Relaxed point defects in K4SrU3O12 (Im-3m)

Each is one defect in a periodic cell, named by the atoms that it adds and removes. Nearby atoms may have rearranged, and its site needn't be the most stable one. Unless it was free, the lattice is the bulk crystal's, which may come from another functional.

Lu in place of one Sr atom (K16LuO48Sr3U12, atomic moments summing to 1 μB), loosely relaxed in HSE06:
80
Lattice="-8.7023 -8.7023 0 -8.7023 0 -8.7023 0 -8.7023 -8.7023" pbc="T T T"
O -13.054 -13.05 -15.507
K -15.224 -15.259 -15.224
K -10.863 -10.874 -15.247
O -8.724 -8.705 -15.13
O -13.052 -15.462 -13.055
Sr -13.055 -13.069 -13.055
O -10.603 -13.053 -13.055
O -15.507 -13.049 -13.054
O -8.717 -10.879 -13.082
O -13.057 -10.599 -13.055
O -10.867 -8.703 -13.085
U -8.709 -8.704 -13.123
O -6.628 -8.703 -13.094
O -8.717 -6.53 -13.084
O -8.723 -8.703 -11.185
K -10.885 -15.259 -10.885
O -8.703 -13.086 -10.857
K -15.247 -10.873 -10.861
K -6.532 -10.839 -10.876
O -13.088 -8.703 -10.867
K -6.532 -6.569 -10.875
O -8.705 -4.322 -10.858
K -10.849 -10.859 -10.85
O -4.318 -8.704 -10.78
K -10.849 -6.549 -10.85
O -13.055 -13.05 -10.603
O -8.706 -15.121 -8.704
O -10.857 -13.087 -8.703
U -8.703 -13.123 -8.703
O -6.549 -13.085 -8.702
O -8.702 -11.193 -8.704
O -13.083 -10.879 -8.717
O -4.325 -10.879 -8.69
O -15.129 -8.708 -8.722
U -13.123 -8.704 -8.709
O -11.185 -8.701 -8.726
Sr -8.704 -8.704 -8.704
O -6.222 -8.707 -8.679
U -4.285 -8.704 -8.698
O -2.278 -8.701 -8.687
O -13.083 -6.529 -8.717
O -4.324 -6.529 -8.69
O -8.706 -6.215 -8.703
U -4.352 -4.353 -8.704
O -10.858 -4.322 -8.705
U -8.704 -4.285 -8.704
O -6.55 -4.32 -8.704
O -8.701 -2.287 -8.704
O -4.353 -4.357 -6.804
K -6.558 -10.86 -6.558
O -13.091 -8.704 -6.627
K -6.558 -6.548 -6.558
O -8.702 -13.087 -6.55
K -10.876 -10.839 -6.532
O -4.318 -8.705 -6.54
K -10.875 -6.569 -6.532
K -2.16 -6.535 -6.544
O -8.704 -4.32 -6.55
K -6.522 -2.149 -6.522
O -8.683 -8.704 -6.222
U -4.352 -8.704 -4.352
O -4.35 -6.809 -4.353
U -8.704 -4.353 -4.352
O -6.805 -4.355 -4.353
O -1.901 -4.361 -4.354
U -0.002 -4.353 -4.353
Sr -4.353 -4.339 -4.352
O -4.356 -1.946 -4.353
U -4.352 -0.002 -4.353
O -8.69 -10.879 -4.324
O -10.78 -8.705 -4.313
U -8.698 -8.704 -4.285
O -6.54 -8.705 -4.322
O -8.69 -6.529 -4.324
O -8.683 -8.704 -2.278
K -6.545 -6.535 -2.16
K -2.183 -2.149 -2.182
O -4.353 -4.358 -1.901
U -4.353 -4.353 -0.001
Lu -0.001 -0.002 -0.001

Cl in place of one O atom (ClK16O47Sr4U12, atomic moments summing to 1 μB), loosely relaxed in r2SCAN:
80
Lattice="-8.7023 -8.7023 0 -8.7023 0 -8.7023 0 -8.7023 -8.7023" pbc="T T T"
Sr -8.677 -8.697 -17.331
K -15.218 -14.908 -15.527
O -13.098 -12.998 -15.491
K -10.958 -10.945 -15.263
O -9.35 -8.718 -14.947
Cl -6.532 -8.31 -13.616
O -15.512 -13.449 -13.05
Sr -13.078 -13.116 -13.065
U -8.714 -13.039 -13.061
O -10.637 -12.943 -13.095
O -8.67 -10.851 -13.084
U -8.707 -4.383 -13.059
O -12.489 -15.5 -13.038
O -13.375 -10.662 -13.042
U -9.068 -8.709 -13.029
O -9.158 -6.532 -13.037
O -11.135 -8.99 -12.607
O -8.593 -8.684 -11.144
O -8.744 -13.008 -10.893
K -6.525 -10.838 -10.92
O -4.471 -8.669 -10.918
O -8.711 -4.374 -10.875
K -10.801 -15.205 -10.832
K -10.936 -10.985 -10.8
K -15.227 -10.945 -10.818
O -13.447 -8.703 -10.815
K -6.561 -6.557 -10.809
K -10.953 -6.5 -10.83
O -13.059 -13.052 -10.637
O -11.155 -8.692 -9.022
O -2.417 -8.667 -8.883
O -8.662 -14.966 -8.751
O -6.536 -12.974 -8.788
O -4.314 -10.856 -8.756
O -10.882 -13.075 -8.697
U -8.707 -13.031 -8.727
O -8.749 -11.106 -8.693
O -13.051 -10.883 -8.677
U -13.047 -8.698 -8.672
Sr -8.731 -8.7 -8.7
U -4.338 -8.699 -8.72
O -13.069 -6.52 -8.69
O -4.368 -6.527 -8.707
O -8.695 -6.283 -8.686
O -10.856 -4.353 -8.68
U -8.698 -4.354 -8.703
O -6.53 -4.358 -8.712
U -4.354 -4.357 -8.707
O -8.68 -2.423 -8.705
O -6.274 -8.717 -8.618
O -14.94 -8.707 -8.282
O -4.367 -4.377 -6.775
K -10.812 -10.932 -6.55
K -6.52 -10.856 -6.584
K -10.804 -6.457 -6.567
K -6.523 -6.488 -6.571
K -2.256 -6.473 -6.595
O -8.679 -13.063 -6.543
O -12.552 -8.718 -6.517
O -4.202 -8.738 -6.54
O -8.674 -4.356 -6.535
K -6.475 -2.304 -6.531
O -8.894 -8.733 -6.238
O -6.528 -8.478 -4.66
Sr -4.327 -4.352 -4.354
O -1.902 -4.071 -4.373
O -4.364 -1.916 -4.368
O -8.354 -10.942 -4.348
U -12.698 -8.718 -4.342
U -8.595 -8.73 -4.313
U -4.458 -8.732 -4.32
O -4.234 -6.801 -4.323
O -8.789 -6.509 -4.314
O -6.778 -4.368 -4.339
O -10.625 -9.027 -3.949
O -8.31 -8.709 -2.391
K -6.525 -6.461 -2.19
K -2.127 -2.263 -2.083
O -4.297 -4.365 -1.955
U -4.342 -4.328 -0.026

Cl in place of one O atom (ClK16O47Sr4U12, charge +1), loosely relaxed in r2SCAN:
80
Lattice="-8.7023 -8.7023 0 -8.7023 0 -8.7023 0 -8.7023 -8.7023" pbc="T T T"
O -13.067 -13.046 -15.477
K -15.248 -15.208 -15.231
K -10.916 -10.949 -15.163
O -8.97 -8.694 -14.975
O -6.503 -8.703 -13.326
O -13.04 -15.489 -13.065
Sr -13.061 -13.064 -13.055
O -10.641 -13.048 -13.059
O -13.074 -10.634 -13.054
U -8.699 -8.716 -13.075
O -8.716 -6.538 -13.055
U -8.703 -4.364 -13.051
O -15.477 -13.075 -13.043
U -8.712 -13.081 -13.029
O -8.67 -10.902 -13.047
U -13.039 -8.71 -13.049
O -10.892 -8.746 -12.884
O -8.478 -8.721 -11.166
K -10.962 -15.152 -10.961
K -15.244 -10.931 -11
O -8.748 -13.079 -10.856
K -10.82 -10.918 -10.924
K -6.536 -10.903 -10.864
O -4.629 -8.708 -10.9
K -10.824 -6.461 -10.949
K -6.546 -6.481 -10.922
O -8.707 -4.351 -10.872
O -13.097 -8.709 -10.776
O -13.045 -13.02 -10.62
O -2.602 -8.319 -8.97
O -10.883 -8.258 -8.923
O -8.526 -14.996 -8.683
O -10.92 -13.281 -8.674
U -8.711 -13.078 -8.693
U -13.059 -13.023 -8.695
O -6.5 -12.922 -8.719
O -8.875 -11.161 -8.701
O -4.15 -10.866 -8.723
O -12.586 -10.746 -8.717
U -12.762 -8.675 -8.712
Sr -8.627 -8.701 -8.705
U -4.449 -8.679 -8.714
Sr -0.383 -8.672 -8.719
O -13.228 -6.637 -8.68
O -4.69 -6.487 -8.689
O -8.416 -6.224 -8.686
O -10.9 -4.581 -8.671
U -13.043 -4.351 -8.697
U -8.699 -4.326 -8.692
O -6.494 -4.023 -8.703
O -9.049 -2.441 -8.709
O -6.312 -8.985 -8.484
Cl -15.254 -9.261 -8.404
O -4.367 -4.311 -6.768
O -12.712 -8.684 -6.625
O -8.693 -13.064 -6.527
K -10.823 -10.935 -6.458
K -6.521 -10.92 -6.486
O -4.211 -8.686 -6.531
K -10.81 -6.509 -6.509
K -6.538 -6.53 -6.489
K -2.235 -6.497 -6.48
O -8.675 -4.352 -6.507
O -8.817 -8.71 -6.245
K -6.519 -2.438 -6.228
O -6.497 -8.686 -4.415
O -1.93 -4.349 -4.358
O -4.377 -1.937 -4.37
U -4.357 -0.009 -4.366
O -8.682 -10.887 -4.344
U -8.709 -8.716 -4.325
O -4.305 -6.787 -4.336
O -8.751 -6.549 -4.331
O -6.779 -4.427 -4.28
Sr -4.349 -4.374 -4.33
O -10.913 -8.741 -4.177
O -8.591 -8.722 -2.407
K -6.535 -6.553 -2.157
K -2.23 -2.234 -2.215
O -4.321 -4.376 -1.917

Cl in place of one O atom (ClK16O47Sr4U12, charge -1, atomic moments summing to 1.9 μB), loosely relaxed in r2SCAN:
80
Lattice="-8.7023 -8.7023 0 -8.7023 0 -8.7023 0 -8.7023 -8.7023" pbc="T T T"
O -13.056 -13.053 -15.469
K -10.909 -10.95 -15.171
K -15.208 -14.999 -15.075
O -9.104 -8.703 -14.974
O -6.516 -8.704 -13.43
O -13.047 -15.462 -13.093
O -10.646 -13.059 -13.063
O -8.685 -10.875 -13.062
O -13.037 -10.633 -13.069
U -13.039 -8.703 -13.052
U -8.69 -8.704 -13.089
O -8.686 -6.534 -13.066
O -15.45 -13.021 -13.021
Sr -13.046 -13.046 -13.045
U -8.699 -4.341 -13.041
O -10.888 -8.704 -12.786
O -8.351 -8.702 -11.189
K -10.93 -15.161 -10.943
K -15.23 -10.871 -10.875
K -10.825 -10.924 -10.919
K -6.535 -10.927 -10.909
O -13.313 -8.709 -10.87
O -4.728 -8.706 -10.902
K -10.822 -6.473 -10.924
K -6.535 -6.477 -10.92
O -8.721 -13.061 -10.849
O -8.714 -4.347 -10.85
O -13.03 -13.056 -10.635
O -10.876 -8.682 -9.267
O -2.58 -8.634 -9.147
O -8.768 -15.006 -8.709
O -10.888 -13.088 -8.675
U -8.697 -13.078 -8.697
O -6.503 -13.14 -8.708
U -13.045 -13.036 -8.703
O -8.646 -11.146 -8.694
O -12.887 -10.871 -8.727
O -4.367 -10.887 -8.715
U -12.755 -8.702 -8.749
Sr -8.647 -8.7 -8.713
U -4.443 -8.7 -8.737
Sr -0.349 -8.705 -8.746
O -12.927 -6.54 -8.73
O -4.468 -6.509 -8.709
O -8.592 -6.259 -8.694
U -13.037 -4.369 -8.703
O -10.876 -4.376 -8.675
U -8.694 -4.328 -8.697
O -6.503 -4.203 -8.713
O -8.818 -2.401 -8.714
O -6.315 -8.756 -8.376
Cl -15.233 -8.724 -8.048
O -4.362 -4.354 -6.766
O -12.525 -8.702 -6.598
O -8.677 -13.055 -6.54
K -10.835 -10.944 -6.482
K -6.529 -10.904 -6.502
O -4.099 -8.698 -6.55
K -10.834 -6.463 -6.481
K -6.527 -6.517 -6.504
K -2.197 -6.464 -6.471
O -8.671 -4.351 -6.535
K -6.503 -2.416 -6.352
O -8.911 -8.698 -6.259
O -6.503 -8.702 -4.555
U -13.044 -8.703 -4.403
O -4.33 -6.774 -4.357
O -1.945 -4.354 -4.359
O -4.349 -1.944 -4.395
O -8.707 -10.854 -4.339
U -8.703 -8.702 -4.332
O -8.708 -6.549 -4.335
U -8.698 -4.363 -4.337
O -6.749 -4.38 -4.31
Sr -4.343 -4.361 -4.339
O -10.875 -8.702 -4.064
O -8.461 -8.705 -2.404
K -6.519 -6.536 -2.163
K -2.235 -2.233 -2.235
O -4.325 -4.351 -1.933

Cl in place of one O atom (ClK16O47Sr4U12, charge +1), loosely relaxed in HSE06:
80
Lattice="-8.7023 -8.7023 0 -8.7023 0 -8.7023 0 -8.7023 -8.7023" pbc="T T T"
Sr -8.68 -8.701 -17.355
K -15.224 -14.919 -15.517
O -13.093 -13.007 -15.515
K -10.96 -10.948 -15.273
O -9.316 -8.72 -14.907
Cl -6.532 -8.337 -13.603
O -15.532 -13.408 -13.05
Sr -13.074 -13.095 -13.057
O -10.614 -12.96 -13.084
U -8.716 -13.04 -13.059
O -8.699 -10.797 -13.073
U -8.705 -4.379 -13.057
O -12.518 -15.537 -13.035
O -13.334 -10.629 -13.044
U -9.059 -8.709 -13.031
O -9.127 -6.593 -13.037
O -11.105 -8.957 -12.642
O -8.633 -8.687 -11.178
O -4.441 -8.68 -10.967
O -8.742 -13.007 -10.889
K -6.53 -10.854 -10.9
O -8.712 -4.38 -10.88
K -10.796 -15.19 -10.825
K -10.954 -10.976 -10.797
K -15.227 -10.937 -10.828
O -13.414 -8.699 -10.815
K -10.968 -6.498 -10.823
K -6.563 -6.533 -10.801
O -13.055 -13.045 -10.613
O -11.179 -8.692 -8.979
O -2.442 -8.677 -8.859
O -6.527 -12.991 -8.774
O -4.316 -10.867 -8.755
O -8.67 -14.946 -8.743
O -10.882 -13.07 -8.697
U -8.71 -13.033 -8.724
O -8.739 -11.129 -8.695
O -13.052 -10.88 -8.671
U -13.051 -8.7 -8.676
Sr -8.729 -8.7 -8.691
U -4.336 -8.699 -8.716
O -13.069 -6.512 -8.682
O -4.361 -6.53 -8.717
O -8.699 -6.263 -8.686
O -10.875 -4.351 -8.683
U -8.699 -4.354 -8.704
O -6.526 -4.357 -8.711
U -4.355 -4.357 -8.705
O -8.69 -2.445 -8.71
O -6.243 -8.715 -8.647
O -14.917 -8.705 -8.322
O -4.368 -4.378 -6.795
K -10.794 -10.944 -6.555
K -6.513 -10.857 -6.573
K -10.793 -6.454 -6.568
K -6.523 -6.49 -6.567
K -2.262 -6.476 -6.597
K -6.488 -2.312 -6.564
O -8.682 -13.073 -6.542
O -12.578 -8.716 -6.458
O -4.212 -8.731 -6.545
O -8.685 -4.344 -6.528
O -8.866 -8.733 -6.221
O -6.524 -8.502 -4.638
O -8.384 -10.94 -4.353
Sr -4.329 -4.361 -4.356
O -1.881 -4.115 -4.369
O -4.329 -1.885 -4.365
U -12.699 -8.72 -4.342
U -8.594 -8.727 -4.323
U -4.454 -8.725 -4.324
O -4.255 -6.82 -4.321
O -8.773 -6.504 -4.321
O -6.807 -4.34 -4.339
O -10.648 -9.002 -3.986
O -8.344 -8.709 -2.427
K -6.535 -6.471 -2.19
K -2.107 -2.266 -2.088
O -4.307 -4.361 -1.928
U -4.344 -4.331 -0.023

Cl in place of one O atom (ClK16O47Sr4U12, atomic moments summing to 1 μB), loosely relaxed in HSE06:
80
Lattice="-8.7023 -8.7023 0 -8.7023 0 -8.7023 0 -8.7023 -8.7023" pbc="T T T"
Sr -8.682 -8.702 -17.359
K -15.2 -14.918 -15.528
O -13.1 -13.001 -15.511
K -10.968 -10.947 -15.279
O -9.326 -8.723 -14.91
Cl -6.553 -8.321 -13.612
Sr -13.069 -13.121 -13.057
U -8.715 -13.038 -13.059
O -10.61 -12.918 -13.092
O -8.667 -10.798 -13.077
U -8.701 -4.381 -13.057
O -12.523 -15.487 -13.035
O -15.53 -13.431 -13.046
O -13.355 -10.629 -13.045
U -9.062 -8.712 -13.031
O -9.134 -6.591 -13.038
O -11.1 -8.983 -12.643
O -8.62 -8.686 -11.182
O -8.748 -13.001 -10.888
K -6.489 -10.842 -10.914
O -8.714 -4.382 -10.878
K -10.817 -15.207 -10.842
K -10.949 -10.981 -10.79
K -15.222 -10.941 -10.817
O -13.417 -8.699 -10.828
O -4.484 -8.671 -10.841
K -10.959 -6.491 -10.822
K -6.523 -6.546 -10.796
O -13.056 -13.05 -10.619
O -11.168 -8.687 -9.029
O -2.436 -8.67 -8.855
O -6.538 -12.987 -8.778
O -8.662 -14.95 -8.746
O -10.872 -13.077 -8.694
U -8.711 -13.034 -8.725
O -8.75 -11.127 -8.69
O -13.048 -10.911 -8.692
O -4.314 -10.891 -8.745
U -13.045 -8.7 -8.679
Sr -8.734 -8.701 -8.687
U -4.345 -8.697 -8.715
O -13.073 -6.48 -8.698
O -4.371 -6.503 -8.693
O -8.698 -6.266 -8.685
O -10.863 -4.351 -8.679
U -8.697 -4.354 -8.703
O -6.537 -4.353 -8.711
U -4.356 -4.356 -8.705
O -8.692 -2.441 -8.711
O -6.264 -8.718 -8.601
O -14.929 -8.707 -8.328
O -4.366 -4.375 -6.79
K -6.521 -10.861 -6.575
O -12.6 -8.714 -6.596
K -10.821 -6.462 -6.551
K -6.528 -6.485 -6.571
K -2.265 -6.476 -6.604
O -8.673 -13.079 -6.544
K -10.833 -10.933 -6.541
O -4.209 -8.736 -6.536
O -8.677 -4.345 -6.529
K -6.45 -2.299 -6.544
O -8.879 -8.736 -6.221
O -6.532 -8.486 -4.643
Sr -4.33 -4.339 -4.356
O -1.877 -4.111 -4.374
O -4.366 -1.926 -4.363
O -8.366 -10.958 -4.35
U -12.687 -8.719 -4.336
U -8.593 -8.728 -4.317
U -4.451 -8.728 -4.325
O -4.237 -6.826 -4.325
O -8.784 -6.49 -4.317
O -6.805 -4.365 -4.332
O -10.599 -9.009 -3.963
O -8.314 -8.706 -2.416
K -6.527 -6.47 -2.185
K -2.143 -2.263 -2.096
O -4.298 -4.362 -1.933
U -4.343 -4.329 -0.024

Zr in place of one Sr atom (K16O48Sr3U12Zr, charge +2), loosely relaxed in r2SCAN:
80
Lattice="-8.7023 -8.7023 0 -8.7023 0 -8.7023 0 -8.7023 -8.7023" pbc="T T T"
Zr -17.399 -17.394 -17.397
O -13.054 -13.054 -15.495
O -8.706 -8.709 -15.258
K -15.239 -15.239 -15.238
K -10.866 -10.868 -15.244
O -13.053 -15.496 -13.055
O -15.496 -13.054 -13.056
Sr -13.054 -13.054 -13.054
O -10.613 -13.056 -13.056
O -8.702 -10.847 -13.101
O -13.056 -10.613 -13.055
O -10.845 -8.703 -13.103
U -8.703 -8.705 -13.148
O -6.562 -8.703 -13.108
O -8.701 -6.562 -13.111
O -8.7 -8.7 -11.191
K -10.866 -15.243 -10.865
K -15.246 -10.866 -10.863
O -4.305 -8.704 -10.851
O -8.704 -4.307 -10.854
O -8.702 -13.104 -10.843
K -10.842 -10.843 -10.842
K -6.565 -10.843 -10.842
O -13.105 -8.703 -10.846
K -10.843 -6.563 -10.843
K -6.564 -6.562 -10.843
O -13.055 -13.055 -10.613
O -8.71 -15.265 -8.707
O -10.844 -13.106 -8.702
U -8.704 -13.147 -8.704
O -6.564 -13.107 -8.702
O -8.7 -11.188 -8.701
O -4.307 -10.852 -8.705
O -13.104 -10.847 -8.702
O -15.256 -8.712 -8.707
U -13.148 -8.705 -8.704
O -11.192 -8.698 -8.702
Sr -8.703 -8.703 -8.703
O -6.21 -8.703 -8.7
U -4.257 -8.705 -8.704
O -2.164 -8.706 -8.707
O -13.109 -6.561 -8.701
O -4.296 -6.557 -8.705
O -8.705 -6.209 -8.701
U -4.353 -4.352 -8.703
O -10.854 -4.308 -8.705
U -8.705 -4.257 -8.704
O -6.554 -4.301 -8.704
O -8.704 -2.174 -8.709
O -4.351 -4.353 -6.793
O -8.702 -13.109 -6.565
K -10.843 -10.844 -6.564
K -6.564 -10.844 -6.564
O -13.107 -8.703 -6.561
O -4.298 -8.705 -6.557
K -10.844 -6.563 -6.564
K -6.562 -6.561 -6.562
O -8.704 -4.301 -6.554
K -2.168 -6.537 -6.538
K -6.541 -2.167 -6.542
O -8.704 -8.7 -6.21
U -4.352 -8.703 -4.352
O -4.349 -6.794 -4.352
U -8.703 -4.352 -4.353
O -6.793 -4.35 -4.351
Sr -4.352 -4.352 -4.352
O -1.91 -4.359 -4.356
U -0.001 -4.353 -4.353
O -4.357 -1.911 -4.354
U -4.352 -0.001 -4.352
O -8.705 -10.853 -4.307
O -10.852 -8.705 -4.304
U -8.704 -8.705 -4.257
O -6.556 -8.705 -4.301
O -8.705 -6.556 -4.298
O -8.706 -8.71 -2.168
K -6.54 -6.539 -2.166
K -2.161 -2.163 -2.161
O -4.356 -4.355 -1.911
U -4.352 -4.352 -0.001

Zr in place of one Sr atom (K16O48Sr3U12Zr, charge +1, atomic moments summing to 1 μB), loosely relaxed in r2SCAN:
80
Lattice="-8.7023 -8.7023 0 -8.7023 0 -8.7023 0 -8.7023 -8.7023" pbc="T T T"
O -13.05 -13.059 -15.49
O -8.691 -8.711 -15.26
K -15.246 -15.246 -15.245
K -10.859 -10.865 -15.245
O -13.046 -15.491 -13.057
O -15.486 -13.053 -13.056
Sr -13.052 -13.054 -13.055
O -10.617 -13.061 -13.055
O -8.7 -10.861 -13.102
O -13.053 -10.619 -13.055
O -10.856 -8.704 -13.108
U -8.7 -8.705 -13.146
O -6.543 -8.705 -13.1
O -8.698 -6.551 -13.107
U -8.7 -4.355 -13.057
O -8.705 -8.703 -11.183
K -10.865 -15.24 -10.867
O -8.699 -13.105 -10.86
K -15.25 -10.864 -10.862
O -13.101 -8.703 -10.854
O -4.304 -8.706 -10.86
O -8.702 -4.308 -10.862
K -10.835 -10.846 -10.844
K -6.565 -10.843 -10.839
K -10.837 -6.567 -10.844
K -6.563 -6.571 -10.842
O -13.049 -13.057 -10.62
O -8.694 -15.261 -8.707
U -8.7 -13.15 -8.705
O -10.856 -13.112 -8.703
O -6.544 -13.099 -8.704
O -8.706 -11.187 -8.703
O -13.098 -10.856 -8.703
O -4.307 -10.861 -8.706
O -15.238 -8.714 -8.708
U -13.149 -8.706 -8.705
O -11.191 -8.7 -8.703
Sr -8.701 -8.707 -8.705
O -6.227 -8.706 -8.703
U -4.262 -8.707 -8.705
O -2.135 -8.708 -8.706
Zr -0.012 -8.699 -8.701
O -13.102 -6.557 -8.703
O -4.299 -6.552 -8.706
O -8.707 -6.223 -8.703
U -4.348 -4.357 -8.704
O -10.858 -4.308 -8.707
U -8.701 -4.264 -8.705
O -6.542 -4.31 -8.706
O -8.689 -2.167 -8.709
O -4.345 -4.356 -6.788
O -8.699 -13.107 -6.55
K -10.836 -10.845 -6.567
K -6.564 -10.844 -6.571
O -13.102 -8.704 -6.556
K -10.837 -6.566 -6.565
K -6.563 -6.57 -6.568
O -4.3 -8.707 -6.55
K -2.164 -6.537 -6.539
O -8.702 -4.306 -6.549
K -6.544 -2.161 -6.546
O -8.708 -8.704 -6.222
U -4.349 -8.704 -4.356
O -4.345 -6.789 -4.353
U -8.7 -4.355 -4.353
O -6.784 -4.354 -4.353
Sr -4.35 -4.352 -4.353
O -1.915 -4.36 -4.356
O -4.35 -1.917 -4.357
U -4.349 -0.002 -4.351
O -8.702 -10.86 -4.308
O -10.856 -8.706 -4.304
U -8.701 -8.706 -4.262
O -6.544 -8.706 -4.311
O -8.701 -6.552 -4.304
O -8.69 -8.712 -2.162
K -6.544 -6.544 -2.164
K -2.157 -2.165 -2.164
O -4.35 -4.359 -1.918
U -4.35 -4.352 -0.002

Zr in place of one Sr atom (K16O48Sr3U12Zr, charge +2), loosely relaxed in HSE06:
80
Lattice="-8.7023 -8.7023 0 -8.7023 0 -8.7023 0 -8.7023 -8.7023" pbc="T T T"
O -13.055 -13.055 -15.52
K -15.254 -15.254 -15.253
K -10.853 -10.854 -15.258
O -8.706 -8.708 -15.256
U -8.703 -8.704 -13.157
O -13.053 -15.52 -13.055
O -15.52 -13.053 -13.056
Sr -13.054 -13.054 -13.054
O -10.589 -13.056 -13.053
O -8.703 -10.84 -13.105
O -13.055 -10.589 -13.054
O -10.839 -8.703 -13.107
O -6.568 -8.703 -13.111
O -8.702 -6.569 -13.113
O -8.701 -8.7 -11.22
K -10.853 -15.258 -10.852
K -15.259 -10.852 -10.851
O -8.703 -13.108 -10.836
K -10.833 -10.833 -10.833
K -6.573 -10.835 -10.834
O -13.108 -8.703 -10.84
O -4.303 -8.704 -10.846
K -10.835 -6.572 -10.834
K -6.571 -6.571 -10.835
O -8.704 -4.304 -10.849
O -13.053 -13.054 -10.589
Zr -8.697 -17.391 -8.694
O -8.708 -15.262 -8.706
U -8.703 -13.156 -8.704
O -10.837 -13.11 -8.703
O -6.57 -13.111 -8.702
O -8.7 -11.218 -8.702
O -13.106 -10.841 -8.703
O -4.305 -10.847 -8.705
O -15.254 -8.711 -8.706
U -13.158 -8.704 -8.703
O -11.222 -8.699 -8.702
Sr -8.703 -8.704 -8.703
O -6.181 -8.702 -8.701
U -4.248 -8.705 -8.704
O -2.169 -8.706 -8.707
O -13.112 -6.567 -8.702
O -4.294 -6.562 -8.704
O -8.703 -6.179 -8.701
U -4.352 -4.353 -8.703
O -10.849 -4.305 -8.705
O -6.559 -4.298 -8.704
U -8.704 -4.247 -8.704
O -8.703 -2.178 -8.708
O -4.35 -4.353 -6.818
O -8.703 -13.112 -6.571
K -10.835 -10.835 -6.573
K -6.572 -10.835 -6.572
O -13.111 -8.703 -6.567
O -4.295 -8.705 -6.562
K -10.836 -6.571 -6.571
K -6.57 -6.57 -6.57
K -2.153 -6.553 -6.553
O -8.704 -4.298 -6.559
K -6.555 -2.152 -6.556
O -8.703 -8.7 -6.181
U -4.352 -8.704 -4.352
O -4.349 -6.818 -4.352
U -8.704 -4.353 -4.352
O -6.818 -4.35 -4.35
Sr -4.352 -4.352 -4.352
O -1.887 -4.359 -4.356
U -0.001 -4.353 -4.353
O -4.357 -1.887 -4.354
U -4.353 -0.001 -4.353
O -8.705 -10.848 -4.304
O -10.846 -8.705 -4.302
O -6.561 -8.704 -4.299
O -8.704 -6.561 -4.296
U -8.704 -8.704 -4.248
O -8.705 -8.709 -2.172
K -6.554 -6.554 -2.152
K -2.148 -2.149 -2.148
O -4.357 -4.356 -1.887
U -4.353 -4.353 -0.001

Zr in place of one Sr atom (K16O48Sr3U12Zr, charge +1, atomic moments summing to 1 μB), loosely relaxed in HSE06:
80
Lattice="-8.7023 -8.7023 0 -8.7023 0 -8.7023 0 -8.7023 -8.7023" pbc="T T T"
O -13.047 -13.067 -15.515
K -15.262 -15.268 -15.266
K -10.846 -10.845 -15.269
O -8.682 -8.708 -15.247
U -8.699 -8.706 -13.156
O -13.047 -15.517 -13.066
U -17.401 -13.057 -13.057
O -15.511 -13.055 -13.056
Sr -13.052 -13.057 -13.055
O -10.59 -13.058 -13.056
O -8.701 -10.853 -13.105
U -13.052 -8.705 -13.052
O -10.806 -8.704 -13.12
O -6.592 -8.704 -13.115
O -8.7 -6.559 -13.108
O -13.05 -10.596 -13.043
O -8.712 -8.705 -11.21
O -8.701 -13.107 -10.852
O -13.089 -8.704 -10.861
O -4.325 -8.705 -10.924
O -8.702 -4.308 -10.858
K -10.845 -15.27 -10.844
K -15.263 -10.846 -10.845
K -10.823 -10.842 -10.842
K -6.576 -10.817 -10.816
K -10.824 -6.569 -10.842
K -6.575 -6.595 -10.817
O -13.049 -13.044 -10.596
O -8.684 -15.25 -8.706
U -8.699 -13.157 -8.705
U -13.052 -13.053 -8.704
O -10.806 -13.122 -8.703
O -6.593 -13.115 -8.703
O -8.71 -11.212 -8.705
O -13.09 -10.861 -8.704
O -4.325 -10.924 -8.705
O -15.158 -8.711 -8.706
U -13.15 -8.705 -8.704
O -11.226 -8.703 -8.704
Sr -8.699 -8.707 -8.705
O -6.264 -8.708 -8.706
U -4.292 -8.705 -8.705
O -2.066 -8.708 -8.708
Zr -0.061 -8.7 -8.701
O -13.089 -6.549 -8.703
O -4.323 -6.486 -8.705
O -8.712 -6.196 -8.704
U -13.052 -4.357 -8.704
O -10.812 -4.295 -8.706
U -8.699 -4.254 -8.705
O -6.588 -4.294 -8.706
O -8.679 -2.177 -8.707
O -4.347 -4.343 -6.813
O -8.7 -13.108 -6.557
K -10.824 -10.842 -6.568
K -6.574 -10.818 -6.593
K -10.824 -6.569 -6.568
K -6.575 -6.594 -6.593
K -2.144 -6.567 -6.565
O -8.702 -4.305 -6.553
K -6.561 -2.144 -6.565
O -13.09 -8.704 -6.548
O -4.323 -8.706 -6.485
O -8.71 -8.705 -6.197
U -13.052 -8.706 -4.356
U -8.698 -4.354 -4.353
O -6.809 -4.352 -4.353
Sr -4.35 -4.354 -4.353
O -1.888 -4.359 -4.356
O -4.351 -1.895 -4.365
O -8.702 -10.858 -4.307
O -10.811 -8.707 -4.292
U -8.699 -8.706 -4.254
O -6.589 -8.706 -4.294
O -4.345 -6.814 -4.343
O -8.702 -6.555 -4.304
O -8.681 -8.708 -2.173
K -6.561 -6.566 -2.143
K -2.143 -2.142 -2.141
O -4.349 -4.366 -1.893
